Relaxed structures: Cr on Ga2AsSb(110)

The contact is strained to fit the semiconductor's face, in one or more orientations, and the learned potential PET-MAD chose the terminations. DFT then relaxed each cell, with the semiconductor's middle held.

A periodic cell with two interfaces (As15Cr56Ga27Sb12), relaxed in r2SCAN:
110
Lattice="0 5.9053 0 -8.3514 0 0 -0.383 -2.9325 40.1118" pbc="T T T"
Sb -6.264 1.476 1.044
Sb -2.088 1.476 1.044
Ga -8.351 5.803 1.044
Ga -4.176 5.803 1.044
Ga -6.264 3.055 3.132
Ga -2.088 3.055 3.132
As -8.351 4.429 3.132
As -4.176 4.429 3.132
Ga -8.351 -0.103 5.22
Ga -4.176 -0.103 5.22
Sb -6.264 1.476 5.22
Sb -2.088 1.476 5.22
Ga -6.255 3.033 7.337
Ga -2.089 3.112 7.253
As -8.34 4.389 7.257
As -4.171 4.456 7.339
Ga -0.111 -0.139 9.279
Ga -4.049 0.04 9.359
Sb -6.311 1.391 9.418
Sb -1.964 1.673 9.398
As -4.12 -0.668 11.837
As -0.851 -0.686 11.822
Ga -6.735 2.336 11.848
Ga -1.087 2.291 11.89
As -3.922 2.305 12.067
Cr -6.657 -0.619 12.163
Cr -2.518 3.896 13.333
Cr -2.513 0.707 13.39
Cr -5.334 3.809 13.449
Cr -8.064 0.799 13.463
Cr -5.319 0.795 13.463
Cr -8.065 3.773 13.453
Cr -1.123 -0.658 14.77
Cr -3.893 -0.649 14.771
Cr -6.685 2.295 14.782
Cr -3.881 2.306 14.761
Cr -1.119 2.297 14.768
Cr -6.688 -0.658 14.868
Cr -8.086 0.823 16.22
Cr -5.298 0.827 16.217
Cr -2.516 0.836 16.187
Cr -8.082 3.777 16.218
Cr -5.293 3.774 16.214
Cr -2.51 3.758 16.177
Cr -6.677 -0.658 17.636
Cr -3.892 -0.654 17.582
Cr -1.113 -0.655 17.588
Cr -6.68 2.296 17.582
Cr -3.894 2.299 17.591
Cr -1.119 2.298 17.596
Cr -8.078 0.823 19.012
Cr -5.287 0.824 19.012
Cr -2.507 0.821 19.006
Cr -8.079 3.775 19.012
Cr -5.29 3.776 19.011
Cr -2.51 3.775 19.003
Cr -6.682 -0.656 20.446
Cr -3.893 -0.654 20.416
Cr -1.119 -0.653 20.421
Cr -6.68 2.297 20.39
Cr -3.897 2.298 20.43
Cr -1.111 2.299 20.431
Cr -8.076 0.822 21.811
Cr -5.29 0.823 21.811
Cr -2.506 0.813 21.825
Cr -8.074 3.777 21.808
Cr -5.291 3.778 21.808
Cr -2.506 3.785 21.818
Cr -3.879 -0.652 23.238
Cr -1.127 -0.652 23.242
Cr -6.682 2.295 23.164
Cr -3.889 2.3 23.237
Cr -1.122 2.299 23.238
Cr -6.68 -0.657 23.26
Cr -8.045 0.838 24.592
Cr -5.32 0.843 24.592
Cr -2.506 3.627 24.61
Cr -8.061 3.757 24.578
Cr -5.304 3.754 24.578
Cr -2.507 0.97 24.65
Cr -6.679 2.325 25.852
Ga -3.869 -0.652 26.02
Ga -1.142 -0.651 26.037
Ga -6.68 -0.615 26.197
As -4.133 2.272 26.198
As -0.871 2.268 26.202
Sb -2.462 -1.142 28.537
Sb -6.654 -1.582 28.633
Ga -4.399 2.915 28.688
Ga -0.55 2.902 28.698
Ga -6.647 0.126 30.66
As -4.545 1.498 30.731
As -0.397 1.493 30.74
Ga -2.47 0.154 30.792
Sb -2.473 -1.482 32.815
Sb -6.646 -1.427 32.785
Ga -4.579 2.875 32.814
Ga -0.363 2.879 32.816
Ga -6.647 0.123 34.892
Ga -2.471 0.123 34.892
As -4.559 1.497 34.892
As -0.383 1.497 34.892
Sb -6.647 -1.456 36.98
Sb -2.471 -1.456 36.98
Ga -4.559 2.87 36.98
Ga -0.383 2.87 36.98
Ga -6.647 0.123 39.068
Ga -2.471 0.123 39.068
As -4.559 1.497 39.068
As -0.383 1.497 39.068

A periodic cell with two interfaces (As14Cr62Ga25Sb12), relaxed in r2SCAN:
113
Lattice="4.1757 5.9053 0 -4.1757 5.9053 0 0.7124 4.1332 39.8074" pbc="T T T"
Ga 0 5.803 1.044
Sb -2.088 7.381 1.044
Sb 2.088 7.381 1.044
Ga 0 11.708 1.044
As 0 4.429 3.132
Ga -2.088 8.96 3.132
Ga 2.088 8.96 3.132
As 0 10.334 3.132
Ga 0 5.803 5.22
Sb -2.088 7.381 5.22
Sb 2.088 7.381 5.22
Ga 0 11.708 5.22
As 0 4.38 7.223
Ga -2.072 8.984 7.295
Ga 2.073 8.979 7.298
As 0.002 10.368 7.321
Ga -0.002 5.734 9.248
Sb -2.025 7.382 9.368
Sb 2.031 7.372 9.372
Ga 0.007 11.751 9.437
Ga -0.03 5.224 11.657
As 0.012 10.498 11.686
Ga -1.444 8.208 11.789
Ga 1.473 8.216 11.789
As 0.019 2.56 11.981
Cr -1.396 10.224 13.749
Cr 1.437 10.227 13.741
Cr 0.016 12.151 13.654
Cr -1.382 6.227 13.81
Cr 1.421 6.225 13.818
Cr 0.017 4.284 13.87
Cr -2.745 8.202 13.92
Cr 0.016 8.187 13.854
Cr 2.778 8.204 13.916
Cr -1.373 4.276 15.837
Cr 1.413 4.275 15.84
Cr -2.762 6.231 15.794
Cr 0.021 6.246 15.826
Cr 2.801 6.233 15.794
Cr -1.368 8.228 15.829
Cr 1.407 8.228 15.829
Cr 0.019 10.209 15.769
Cr 0.02 2.293 15.855
Cr 0.021 4.274 17.844
Cr -1.373 6.25 17.841
Cr 1.412 6.25 17.841
Cr -2.761 8.207 17.846
Cr 0.02 8.226 17.843
Cr 2.801 8.207 17.848
Cr -1.371 10.182 17.839
Cr 1.41 10.183 17.843
Cr 0.02 12.141 17.843
Cr 1.411 4.271 19.873
Cr 0.021 6.247 19.869
Cr 2.804 6.235 19.872
Cr -1.37 8.213 19.872
Cr 1.412 8.21 19.867
Cr 4.196 8.208 19.871
Cr 0.022 10.176 19.876
Cr 2.804 10.183 19.875
Cr 1.411 12.15 19.873
Cr 0.024 4.274 21.884
Cr -1.372 6.234 21.915
Cr 1.412 6.236 21.889
Cr -2.763 8.214 21.904
Cr 0.021 8.215 21.905
Cr 2.803 8.208 21.886
Cr -1.371 10.185 21.916
Cr 1.408 10.179 21.884
Cr 0.021 12.142 21.889
Cr 1.425 4.277 23.931
Cr 0.012 6.237 23.909
Cr 2.803 6.254 23.943
Cr -1.372 8.211 23.934
Cr 1.396 8.212 23.88
Cr 4.213 8.21 23.881
Cr 0.008 10.184 23.931
Cr 2.804 10.161 23.927
Cr 1.421 12.142 23.908
Cr -1.371 6.242 25.888
Cr 1.405 6.181 25.945
Cr -2.825 8.208 25.927
Cr 0.079 8.208 25.925
As 2.805 8.198 25.942
Cr -1.373 10.176 25.921
Cr 0.014 4.314 25.951
Cr 1.416 10.219 25.951
Cr 0.03 12.085 25.952
As -1.373 7.686 27.813
Ga -3.1 9.619 28.179
Ga 0.357 9.618 28.178
Sb 2.806 10.821 28.204
Sb -1.371 11.731 28.304
Ga -1.372 7.231 30.409
Ga 2.803 7.342 30.487
As 0.686 8.616 30.482
As 0.745 14.522 30.482
Ga 0.719 4.059 32.546
Ga 0.709 9.964 32.546
Sb -1.374 11.549 32.486
Sb 2.802 11.511 32.482
Ga -1.375 7.188 34.588
Ga 2.8 7.188 34.588
As 0.712 8.562 34.588
As 0.712 14.468 34.588
Ga 0.712 4.031 36.676
Ga 0.712 9.936 36.676
Sb -1.375 11.515 36.676
Sb 2.8 11.515 36.676
Ga -1.375 7.188 38.763
Ga 2.8 7.188 38.763
As 0.712 8.562 38.763
As 0.712 14.468 38.763

A periodic cell with two interfaces (As15Cr62Ga28Sb12), relaxed in r2SCAN:
117
Lattice="4.1757 5.9053 0 -4.1757 5.9053 0 -1.2888 1.2881 41.8997" pbc="T T T"
Ga 0 5.803 1.044
Sb -2.088 7.381 1.044
Sb 2.088 7.381 1.044
Ga 0 11.708 1.044
Ga -2.088 3.055 3.132
As 0 4.429 3.132
Ga -2.088 8.96 3.132
As 0 10.334 3.132
Ga 0 5.803 5.22
Sb -2.088 7.381 5.22
Sb 2.088 7.381 5.22
Ga 0 11.708 5.22
As -0.002 4.423 7.249
As 0.033 10.307 7.243
Ga -2.076 9.047 7.265
Ga -2.065 3.012 7.352
Sb -2.098 7.331 9.259
Ga -0.067 5.688 9.366
Sb 2.107 7.249 9.422
Ga 0.067 11.549 9.365
Ga -0.391 4.806 11.629
Ga 0.431 10.723 11.666
As -1.709 2.552 11.834
As 2.033 4.046 11.968
As -2.215 7.031 11.959
Ga 0.193 7.753 13.745
Cr -0.213 3.171 13.802
Cr -2.555 3.85 13.774
Cr -1.244 5.769 13.822
Cr 2.582 7.088 13.815
Cr 1.057 5.211 13.885
Cr -3.628 6.432 13.85
Cr -2.201 8.407 13.882
Cr -0.689 10.335 13.874
Cr 2.034 8.404 15.814
Cr 0.175 1.845 15.858
Cr 1.57 3.817 15.866
Cr -0.756 4.459 15.852
Cr -3.054 5.128 15.868
Cr 2.963 5.777 15.873
Cr 0.651 6.423 15.896
Cr -1.672 7.092 15.851
Cr -0.284 9.073 15.89
Cr -0.286 3.148 17.877
Cr -2.597 3.807 17.89
Cr 1.099 5.12 17.885
Cr -1.213 5.773 17.888
Cr -3.525 6.43 17.876
Cr 2.508 7.09 17.899
Cr 0.182 7.746 17.893
Cr -2.144 8.4 17.894
Cr -0.743 10.371 17.877
Cr 0.183 1.833 19.926
Cr 1.577 3.802 19.914
Cr -0.745 4.456 19.921
Cr -3.068 5.114 19.917
Cr 2.96 5.773 19.917
Cr 0.646 6.429 19.92
Cr -1.678 7.081 19.923
Cr 2.04 8.398 19.92
Cr -0.281 9.054 19.922
Cr -0.274 3.144 21.941
Cr -1.212 5.772 21.946
Cr -0.747 10.359 21.945
Cr -2.603 3.795 21.952
Cr 1.113 5.114 21.957
Cr -3.541 6.419 21.952
Cr 2.504 7.08 21.953
Cr 0.181 7.734 21.95
Cr -2.136 8.398 21.952
Cr 2.052 8.401 23.947
Cr -0.741 4.449 23.969
Cr -3.083 5.111 23.965
Cr 0.65 6.42 23.978
Cr -1.681 7.082 23.951
Cr -3.978 7.723 24.002
Cr -0.287 9.037 23.977
Cr -2.598 9.711 23.992
Cr -1.218 11.672 24.001
Cr -2.611 3.778 25.945
Cr -1.24 5.771 25.866
Cr 0.222 7.726 25.938
Cr -0.228 3.108 25.961
Cr -3.532 6.436 26.044
Cr 2.473 7.095 25.964
Cr -2.105 8.339 26.045
Cr -0.745 10.381 25.999
Cr 1.077 5.149 26.075
As -1.168 4.344 27.846
Ga 0.236 9.262 28.003
As -1.341 11.814 28.008
Ga -1.414 6.915 28.073
Ga -2.803 9.475 28.104
Ga 2.896 7.089 30.343
Ga -1.312 7.05 30.546
Sb 0.766 8.647 30.462
Sb -3.348 8.682 30.528
Ga -3.374 4.382 32.506
As -1.286 11.648 32.48
Ga 0.787 4.409 32.55
As -1.3 5.718 32.596
Ga -1.294 7.108 34.627
Ga 2.885 7.098 34.585
Sb -3.377 8.685 34.59
Sb 0.793 8.683 34.575
Ga -3.377 4.343 36.68
Ga 0.799 4.343 36.68
As -1.289 5.717 36.68
As -1.289 11.622 36.68
Ga -1.289 7.091 38.768
Ga 2.887 7.091 38.768
Sb -3.377 8.669 38.768
Sb 0.799 8.669 38.768
Ga -3.377 4.343 40.856
Ga 0.799 4.343 40.856
As -1.289 5.717 40.856
As -1.289 11.622 40.856

A periodic cell with two interfaces (As12Cr54Ga26Sb12), relaxed in r2SCAN:
104
Lattice="4.1757 5.9053 0 -4.1757 5.9053 0 -0.0036 5.1151 38.6392" pbc="T T T"
Ga 0 5.803 1.044
Sb -2.088 7.381 1.044
Sb 2.088 7.381 1.044
Ga 0 11.708 1.044
As 0 4.429 3.132
Ga -2.088 8.96 3.132
Ga 2.088 8.96 3.132
As 0 10.334 3.132
Ga 0 5.803 5.22
Sb -2.088 7.381 5.22
Sb 2.088 7.381 5.22
Ga 0 11.708 5.22
As -0.01 4.376 7.239
As 0.006 10.279 7.237
Ga -2.09 8.935 7.342
Ga 2.086 8.893 7.376
Ga 0.034 5.781 9.266
Ga -0.032 11.686 9.264
Sb -2.089 7.509 9.556
Sb 2.088 7.531 9.634
Ga 0.132 2.103 11.518
Ga -0.12 8.004 11.511
As -0.032 4.952 11.625
As 0.019 10.855 11.624
Cr -2.089 4.932 13.338
Cr 2.087 5.002 13.359
Ga 2.087 7.921 13.379
Cr -0.062 6.448 13.504
Cr -2.086 7.884 13.513
Cr -0.047 9.417 13.547
Cr 0.062 12.349 13.508
Cr 0.049 3.514 13.556
Cr -0.003 4.967 15.373
Cr 2.086 6.346 15.376
Cr -2.087 6.466 15.35
Cr 0.052 7.921 15.364
Cr 4.126 7.924 15.366
Cr -2.085 9.371 15.359
Cr 2.085 9.481 15.401
Cr 0.002 10.874 15.37
Cr 0.011 3.487 17.322
Cr -0.007 6.445 17.32
Cr -2.088 7.918 17.28
Cr 2.09 7.917 17.315
Cr -0.011 9.393 17.328
Cr -2.089 10.867 17.278
Cr 2.089 10.864 17.284
Cr 0.006 12.345 17.32
Cr 0.001 4.95 19.211
Cr -2.09 6.441 19.244
Cr 2.086 6.442 19.234
Cr -0.003 7.915 19.209
Cr -2.085 9.387 19.239
Cr 2.086 9.39 19.221
Cr 0.001 10.863 19.202
Cr 0.003 13.819 19.219
Cr -0.004 3.482 21.131
Cr -2.087 7.916 21.117
Cr 2.087 7.914 21.125
Cr -2.078 10.857 21.125
Cr 2.078 10.87 21.128
Cr 0.001 6.431 21.163
Cr 0.004 9.388 21.161
Cr -0.004 12.348 21.16
Cr -0.003 7.892 23.034
Cr 0.005 13.715 23.043
Cr 0.002 5.037 23.063
Cr -2.082 6.423 23.098
Cr 2.08 6.43 23.096
Cr -2.15 9.434 23.101
Cr 2.149 9.43 23.1
Cr 0 10.843 23.094
Cr -2.024 7.886 24.826
Cr 2.025 7.884 24.818
Cr -0.006 9.365 24.865
Cr -2.006 10.801 24.976
Cr 2.01 10.814 24.97
Ga -0.001 3.391 25.066
Cr 0 6.483 25.08
Cr 0.002 12.42 25.081
Ga 0.002 10.593 26.984
Ga 0.002 4.839 27.096
Sb -2.095 6.699 27.088
Sb 2.097 6.702 27.083
As 0 9.568 29.25
As 0 15.451 29.25
Ga -2.072 8.195 29.275
Ga 2.073 8.195 29.272
Ga -0.001 5.015 31.343
Ga -0.002 10.915 31.346
Sb -2.088 12.497 31.331
Sb 2.084 12.496 31.332
Ga -2.092 8.17 33.42
Ga 2.084 8.17 33.42
As -0.004 9.544 33.42
As -0.004 15.45 33.42
Ga -0.004 5.013 35.507
Ga -0.004 10.918 35.507
Sb -2.092 12.497 35.507
Sb 2.084 12.497 35.507
Ga -2.092 8.17 37.595
Ga 2.084 8.17 37.595
As -0.004 9.544 37.595
As -0.004 15.45 37.595
